Relaxed crystal structures

CaHf15O31 (P1), relaxed in r2SCAN:
{"group": "P1", "cell": {"a": 7.293, "b": 7.268, "c": 10.197, "alpha": 90.58, "beta": 90.25, "gamma": 92.13}, "sites": [["Ca", "1a", 0.001, 0.0134, -0.0039], ["Hf", "1a", 0.5007, 0.5039, 0.0008], ["Hf", "1a", -0.0022, -0.0002, 0.5016], ["Hf", "1a", 0.5025, 0.4993, 0.5012], ["Hf", "1a", 0.2118, 0.7655, 0.271], ["Hf", "1a", 0.7188, 0.286, 0.2503], ["Hf", "1a", 0.2169, 0.7842, 0.7495], ["Hf", "1a", 0.7202, 0.288, 0.7482], ["Hf", "1a", 0.7377, 0.8027, 0.2453], ["Hf", "1a", 0.2333, 0.2981, 0.2495], ["Hf", "1a", 0.7376, 0.7989, 0.7498], ["Hf", "1a", 0.2365, 0.3019, 0.7507], ["Hf", "1a", 0.5488, 0.0308, -0.0108], ["Hf", "1a", 0.0238, 0.5254, 0.0029], ["Hf", "1a", 0.5183, 0.0157, 0.4976], ["Hf", "1a", 0.0168, 0.5141, 0.5053], ["O", "1a", 0.7646, 0.4405, 0.0723], ["O", "1a", 0.2655, 0.9238, 0.5576], ["O", "1a", 0.766, 0.4337, 0.5714], ["O", "1a", 0.1521, 0.0432, 0.3091], ["O", "1a", 0.6473, 0.5525, 0.3195], ["O", "1a", 0.1692, 0.0481, 0.8077], ["O", "1a", 0.6505, 0.5512, 0.8203], ["O", "1a", 0.5772, 0.7665, 0.0673], ["O", "1a", 0.1012, 0.2766, 0.0769], ["O", "1a", 0.5859, 0.7515, 0.5716], ["O", "1a", 0.0868, 0.2506, 0.57], ["O", "1a", 0.4693, 0.8675, 0.3172], ["O", "1a", 0.969, 0.3662, 0.3251], ["O", "1a", 0.4692, 0.8632, 0.8258], ["O", "1a", 0.971, 0.3641, 0.8218], ["O", "1a", 0.4615, 0.2549, 0.1212], ["O", "1a", 0.9864, 0.7591, 0.1335], ["O", "1a", 0.4652, 0.2626, 0.6231], ["O", "1a", 0.9653, 0.7662, 0.6251], ["O", "1a", 0.4872, 0.248, 0.3741], ["O", "1a", 0.9763, 0.7432, 0.3822], ["O", "1a", 0.4848, 0.2561, 0.8731], ["O", "1a", 0.9821, 0.742, 0.8696], ["O", "1a", 0.7503, 0.0571, 0.1295], ["O", "1a", 0.2737, 0.5727, 0.1292], ["O", "1a", 0.7562, 0.054, 0.6227], ["O", "1a", 0.2552, 0.5519, 0.6264], ["O", "1a", 0.7725, 0.032, 0.3743], ["O", "1a", 0.2677, 0.5326, 0.3809], ["O", "1a", 0.7618, 0.0442, 0.868], ["O", "1a", 0.2709, 0.5394, 0.8784]]}

Hf15SiO32 (P1), relaxed in r2SCAN:
{"group": "P1", "cell": {"a": 7.306, "b": 7.266, "c": 10.085, "alpha": 88.75, "beta": 92.3, "gamma": 93.33}, "sites": [["Si", "1a", 0.0316, -0.0032, -0.0106], ["Hf", "1a", 0.5152, 0.5076, -0.0077], ["Hf", "1a", 0.0043, 0, 0.4993], ["Hf", "1a", 0.5, 0.512, 0.4951], ["Hf", "1a", 0.201, 0.7888, 0.2449], ["Hf", "1a", 0.7028, 0.2928, 0.2571], ["Hf", "1a", 0.2261, 0.775, 0.7546], ["Hf", "1a", 0.7247, 0.2819, 0.7432], ["Hf", "1a", 0.7287, 0.8178, 0.2465], ["Hf", "1a", 0.2205, 0.3016, 0.246], ["Hf", "1a", 0.7564, 0.8081, 0.7609], ["Hf", "1a", 0.2456, 0.2919, 0.7465], ["Hf", "1a", 0.5019, 0.0169, -0.003], ["Hf", "1a", -0.0004, 0.4879, -0.017], ["Hf", "1a", 0.5138, 0.0132, 0.5004], ["Hf", "1a", 0.017, 0.5142, 0.4973], ["O", "1a", 0.254, 0.938, 0.0659], ["O", "1a", 0.7706, 0.4458, 0.0831], ["O", "1a", 0.2713, 0.9413, 0.5853], ["O", "1a", 0.768, 0.4328, 0.5683], ["O", "1a", 0.1512, 0.0511, 0.329], ["O", "1a", 0.6465, 0.5593, 0.3235], ["O", "1a", 0.1633, 0.0473, 0.8406], ["O", "1a", 0.6884, 0.5479, 0.8327], ["O", "1a", 0.5608, 0.7494, 0.0786], ["O", "1a", 0.0597, 0.2154, 0.0585], ["O", "1a", 0.5878, 0.751, 0.5807], ["O", "1a", 0.087, 0.248, 0.5713], ["O", "1a", 0.455, 0.8618, 0.3302], ["O", "1a", 0.9612, 0.359, 0.3259], ["O", "1a", 0.486, 0.8583, 0.8247], ["O", "1a", 0.9824, 0.361, 0.8037], ["O", "1a", 0.4395, 0.302, 0.1205], ["O", "1a", 0.9502, 0.8557, 0.1218], ["O", "1a", 0.4684, 0.2744, 0.6233], ["O", "1a", 0.9694, 0.7675, 0.6306], ["O", "1a", 0.4737, 0.248, 0.3743], ["O", "1a", 0.9782, 0.7462, 0.3716], ["O", "1a", 0.5042, 0.2445, 0.8711], ["O", "1a", 1.0074, 0.7493, 0.8874], ["O", "1a", 0.6806, 0.0668, 0.1445], ["O", "1a", 0.1852, 0.5549, 0.1275], ["O", "1a", 0.7535, 0.0521, 0.6352], ["O", "1a", 0.2528, 0.5559, 0.625], ["O", "1a", 0.7657, 0.0355, 0.3845], ["O", "1a", 0.2635, 0.533, 0.3725], ["O", "1a", 0.8132, 0.024, 0.8997], ["O", "1a", 0.2805, 0.5222, 0.8744]]}
